Relaxed crystal structures

BiOsSe (P21/c), relaxed in r2SCAN+rVV10:
{"group": "P2_1/c", "cell": {"a": 6.546, "b": 6.43, "c": 6.56, "beta": 113.23}, "sites": [["Bi", "4e", 0.1446, 0.1381, 0.377], ["Os", "4e", 0.2964, 0.5131, 0.3029], ["Se", "4e", 0.3526, 0.635, 0.6787]]}

RbKSe (F-43m), relaxed in r2SCAN+rVV10:
{"group": "F-43m", "cell": {"a": 7.819}, "sites": [["Se", "4a", 0, 0, 0], ["K", "4c", 0.25, 0.25, 0.25], ["Rb", "4d", 0.75, 0.75, 0.75]]}

CsRbSe (F-43m), relaxed in r2SCAN+rVV10:
{"group": "F-43m", "cell": {"a": 8.184}, "sites": [["Se", "4a", 0, 0, 0], ["Cs", "4c", 0.25, 0.25, 0.25], ["Rb", "4d", 0.75, 0.75, 0.75]]}

CsKSe (F-43m), relaxed in r2SCAN+rVV10:
{"group": "F-43m", "cell": {"a": 8.055}, "sites": [["Se", "4a", 0, 0, 0], ["Cs", "4c", 0.25, 0.25, 0.25], ["K", "4d", 0.75, 0.75, 0.75]]}

CsRbSe (P4/nmm), relaxed in r2SCAN+rVV10:
{"group": "P4/nmm", "origin": 1, "cell": {"a": 5.771, "c": 8.165}, "sites": [["Rb", "2a", 0, 0, 0], ["Cs", "2b", 0, 0, 0.5], ["Se", "2c", 0, 0.5, 0.2358]]}

ZrOsSe (F-43m), relaxed in r2SCAN+rVV10:
{"group": "F-43m", "cell": {"a": 6.118}, "sites": [["Zr", "4a", 0, 0, 0], ["Se", "4b", 0.5, 0.5, 0.5], ["Os", "4c", 0.25, 0.25, 0.25]]}

CsRbSe (R-3m), relaxed in r2SCAN+rVV10:
{"group": "R-3m", "cell": {"a": 5.754, "c": 28.498}, "sites": [["Cs", "6c", 0, 0, 0.125], ["Rb", "6c", 0, 0, 0.374], ["Se", "6c", 0, 0, 0.2539]]}

CsRbSe (P4/nmm), relaxed in PBEsol:
{"group": "P4/nmm", "origin": 1, "cell": {"a": 5.737, "c": 8.128}, "sites": [["Rb", "2a", 0, 0, 0], ["Cs", "2b", 0, 0, 0.5], ["Se", "2c", 0, 0.5, 0.2379]]}
